Relaxed structures from a DFT study of NH2NH adsorbed on Rh(211) precovered with 9.4 NH per nm²

They can include metastable forms and reference structures, such as a clean host or a free molecule. Learned potentials proposed many of the starting structures, and made any amorphous part.

A slab (H13N12Rh72), relaxed in rev-vdW-DF2 with the first 36 atoms held:
97
Lattice="10.4379 0 0 -2.0876 10.227 0 0 0 25" pbc="T T F"
Rh 9.394 0.852 6
Rh 7.307 2.557 6
Rh 5.219 4.261 6
Rh 3.131 5.966 6
Rh 1.044 7.67 6
Rh -1.044 9.375 6
Rh 3.479 0 6.778
Rh 1.392 1.704 6.778
Rh -0.696 3.409 6.778
Rh 7.654 5.114 6.778
Rh 5.567 6.818 6.778
Rh 3.479 8.523 6.778
Rh 5.915 0.852 7.556
Rh 3.827 2.557 7.556
Rh 1.74 4.261 7.556
Rh -0.348 5.966 7.556
Rh 8.002 7.67 7.556
Rh 5.915 9.375 7.556
Rh 0 0 8.334
Rh 8.35 1.704 8.334
Rh 6.263 3.409 8.334
Rh 4.175 5.114 8.334
Rh 2.088 6.818 8.334
Rh 0 8.523 8.334
Rh 2.436 0.852 9.112
Rh 0.348 2.557 9.112
Rh 8.698 4.261 9.112
Rh 6.611 5.966 9.112
Rh 4.523 7.67 9.112
Rh 2.436 9.375 9.112
Rh 6.959 0 9.89
Rh 4.871 1.704 9.89
Rh 2.783 3.409 9.89
Rh 0.696 5.114 9.89
Rh -1.392 6.818 9.89
Rh 6.959 8.523 9.89
Rh 9.389 0.841 10.628
Rh 3.125 5.96 10.628
Rh 7.307 2.558 10.669
Rh 5.227 4.267 10.662
Rh 1.042 7.672 10.677
Rh -1.046 9.375 10.672
Rh 9.739 3.399 11.4
Rh 7.654 5.12 11.416
Rh 5.561 6.811 11.448
Rh 3.484 8.51 11.432
Rh 1.382 10.221 11.419
Rh 1.395 1.685 11.456
Rh 5.898 0.865 12.2
Rh 3.843 2.557 12.173
Rh 1.73 4.247 12.157
Rh -0.378 5.98 12.2
Rh 8.015 7.652 12.217
Rh 5.91 9.357 12.165
Rh 10.4 0.015 13.021
Rh 8.363 1.644 13.003
Rh 6.25 3.38 13.02
Rh 4.148 5.126 12.99
Rh 2.105 6.768 13.01
Rh -0.044 8.489 13.066
Rh 0.355 2.582 13.732
Rh 8.699 4.23 13.84
Rh 4.546 7.703 13.847
Rh 2.421 9.358 13.808
Rh 2.402 0.893 13.878
Rh 6.625 5.905 13.873
Rh 2.819 3.464 14.526
N 9.027 0.44 14.597
Rh 4.892 1.729 14.598
Rh 0.728 5.094 14.628
N 2.724 5.528 14.597
Rh 6.985 0.086 14.709
N 6.939 4.137 14.695
Rh -1.291 6.908 14.7
Rh 6.933 8.605 14.675
N 0.663 9.349 14.679
N -0.467 3.619 15.218
N 5.821 7.054 15.237
N 3.665 8.855 15.241
H 9.434 0.943 15.4
H 3.143 6.005 15.407
N 3.142 1.824 15.524
H 6.743 3.657 15.595
H 0.539 9.08 15.664
N 6.3 1.51 15.951
N 0.108 6.407 15.972
N 8.486 8.375 15.968
H -1.364 9.218 15.982
H 0.842 7.128 16.128
H -0.693 3.421 16.202
H 5.547 6.79 16.194
H 3.429 8.582 16.206
H 2.877 1.566 16.483
H 5.933 1.083 16.824
H 7.449 7.377 17.338
N 8.266 7.995 17.333
H -1.373 7.4 17.607

A slab (H13N12Rh72), relaxed in rev-vdW-DF2 with the first 36 atoms held:
97
Lattice="10.4379 0 0 -2.0876 10.227 0 0 0 25" pbc="T T F"
Rh 9.394 0.852 6
Rh 7.307 2.557 6
Rh 5.219 4.261 6
Rh 3.131 5.966 6
Rh 1.044 7.67 6
Rh -1.044 9.375 6
Rh 3.479 0 6.778
Rh 1.392 1.704 6.778
Rh -0.696 3.409 6.778
Rh 7.654 5.114 6.778
Rh 5.567 6.818 6.778
Rh 3.479 8.523 6.778
Rh 5.915 0.852 7.556
Rh 3.827 2.557 7.556
Rh 1.74 4.261 7.556
Rh -0.348 5.966 7.556
Rh 8.002 7.67 7.556
Rh 5.915 9.375 7.556
Rh 0 0 8.334
Rh 8.35 1.704 8.334
Rh 6.263 3.409 8.334
Rh 4.175 5.114 8.334
Rh 2.088 6.818 8.334
Rh 0 8.523 8.334
Rh 2.436 0.852 9.112
Rh 0.348 2.557 9.112
Rh 8.698 4.261 9.112
Rh 6.611 5.966 9.112
Rh 4.523 7.67 9.112
Rh 2.436 9.375 9.112
Rh 6.959 0 9.89
Rh 4.871 1.704 9.89
Rh 2.783 3.409 9.89
Rh 0.696 5.114 9.89
Rh -1.392 6.818 9.89
Rh 6.959 8.523 9.89
Rh 9.389 0.844 10.624
Rh 3.124 5.96 10.624
Rh 7.305 2.562 10.672
Rh 5.225 4.256 10.668
Rh 1.04 7.67 10.67
Rh -1.043 9.385 10.663
Rh 9.738 3.401 11.408
Rh 7.654 5.111 11.42
Rh 5.558 6.811 11.431
Rh 3.485 8.509 11.426
Rh 1.387 10.221 11.416
Rh 1.4 1.689 11.469
Rh 5.898 0.873 12.194
Rh 3.844 2.544 12.196
Rh 1.727 4.248 12.152
Rh -0.384 5.975 12.211
Rh 8.02 7.659 12.194
Rh 5.907 9.362 12.165
Rh 10.394 0.024 13.01
Rh 8.363 1.656 12.998
Rh 4.142 5.121 12.981
Rh 2.1 6.768 12.996
Rh -0.037 8.497 13.034
Rh 6.233 3.383 13.066
Rh 0.355 2.603 13.734
Rh 6.634 5.963 13.81
Rh 4.545 7.681 13.843
Rh 2.427 9.362 13.785
Rh 2.38 0.847 13.916
Rh 8.684 4.237 13.888
Rh 2.805 3.484 14.54
N 9.046 0.424 14.591
Rh 0.72 5.129 14.632
N 2.722 5.542 14.58
Rh 7.011 0.032 14.678
Rh 4.91 1.743 14.711
N 6.893 4.247 14.708
Rh -1.286 6.91 14.683
Rh 6.96 8.591 14.658
N 0.691 9.269 14.678
N -0.446 3.637 15.249
N 5.833 7.057 15.232
N 3.654 8.836 15.21
H 9.466 0.917 15.393
H 3.107 6.031 15.399
N 3.117 1.833 15.498
H 0.624 8.771 15.585
H 6.571 4.035 15.662
N 6.426 1.475 15.857
N 8.515 8.403 15.946
H -1.315 9.233 15.885
H 7.137 2.218 15.976
N 0.19 6.518 15.967
H -0.644 3.389 16.228
H 5.575 6.768 16.186
H 3.421 8.591 16.182
H 2.928 1.565 16.471
H -0.252 6.032 16.776
N 8.287 8.17 17.335
H 7.657 7.366 17.405
H -1.254 7.892 17.761

A slab (H13N12Rh72), relaxed in rev-vdW-DF2 with the first 36 atoms held:
97
Lattice="10.4379 0 0 -2.0876 10.227 0 0 0 25" pbc="T T F"
Rh 9.394 0.852 6
Rh 7.307 2.557 6
Rh 5.219 4.261 6
Rh 3.131 5.966 6
Rh 1.044 7.67 6
Rh -1.044 9.375 6
Rh 3.479 0 6.778
Rh 1.392 1.704 6.778
Rh -0.696 3.409 6.778
Rh 7.654 5.114 6.778
Rh 5.567 6.818 6.778
Rh 3.479 8.523 6.778
Rh 5.915 0.852 7.556
Rh 3.827 2.557 7.556
Rh 1.74 4.261 7.556
Rh -0.348 5.966 7.556
Rh 8.002 7.67 7.556
Rh 5.915 9.375 7.556
Rh 0 0 8.334
Rh 8.35 1.704 8.334
Rh 6.263 3.409 8.334
Rh 4.175 5.114 8.334
Rh 2.088 6.818 8.334
Rh 0 8.523 8.334
Rh 2.436 0.852 9.112
Rh 0.348 2.557 9.112
Rh 8.698 4.261 9.112
Rh 6.611 5.966 9.112
Rh 4.523 7.67 9.112
Rh 2.436 9.375 9.112
Rh 6.959 0 9.89
Rh 4.871 1.704 9.89
Rh 2.783 3.409 9.89
Rh 0.696 5.114 9.89
Rh -1.392 6.818 9.89
Rh 6.959 8.523 9.89
Rh 9.385 0.848 10.624
Rh 3.123 5.957 10.628
Rh 7.302 2.553 10.673
Rh 5.218 4.269 10.663
Rh 1.039 7.671 10.676
Rh -1.035 9.373 10.664
Rh 1.383 1.698 11.427
Rh -0.691 3.397 11.438
Rh 7.652 5.105 11.412
Rh 5.568 6.808 11.448
Rh 3.472 8.518 11.404
Rh 1.391 10.222 11.418
Rh 5.874 0.868 12.23
Rh 3.836 2.544 12.196
Rh 1.737 4.245 12.181
Rh -0.366 5.978 12.205
Rh 8.028 7.666 12.185
Rh 5.904 9.367 12.153
Rh 10.407 0.013 12.972
Rh 8.361 1.656 13.01
Rh 6.209 3.392 13.037
Rh 4.132 5.138 13.018
Rh 2.1 6.77 13.004
Rh -0.035 8.494 13.07
Rh 4.532 7.711 13.718
Rh 2.452 0.844 13.796
Rh 0.346 2.582 13.834
Rh 8.645 4.243 13.834
Rh 6.57 6.018 13.827
Rh 2.416 9.34 13.887
Rh 6.998 8.608 14.541
N 8.986 0.432 14.585
N 6.861 4.259 14.65
N 2.812 5.531 14.604
Rh 4.899 10.215 14.636
Rh 4.999 1.764 14.687
Rh 2.822 3.467 14.67
Rh 0.771 5.139 14.692
Rh -1.343 6.841 14.721
N 0.624 9.361 14.71
N 1.649 1.95 15.2
N -0.522 3.728 15.219
N 3.727 8.723 15.239
H 9.376 0.921 15.402
H 3.24 6.037 15.393
N 7.286 6.935 15.469
H 6.499 4.047 15.6
H 0.298 9.149 15.663
N 0.171 6.579 15.874
N 6.39 1.282 16.02
H 0.874 7.333 15.98
H 1.43 1.675 16.169
N 4.111 2.903 16.16
H 9.702 3.468 16.192
H 3.527 8.481 16.22
H 7.056 6.62 16.418
H 5.907 0.752 16.777
H 3.614 2.283 16.816
N 5.008 3.759 16.889
H 5.672 3.147 17.388
H 4.474 4.308 17.573
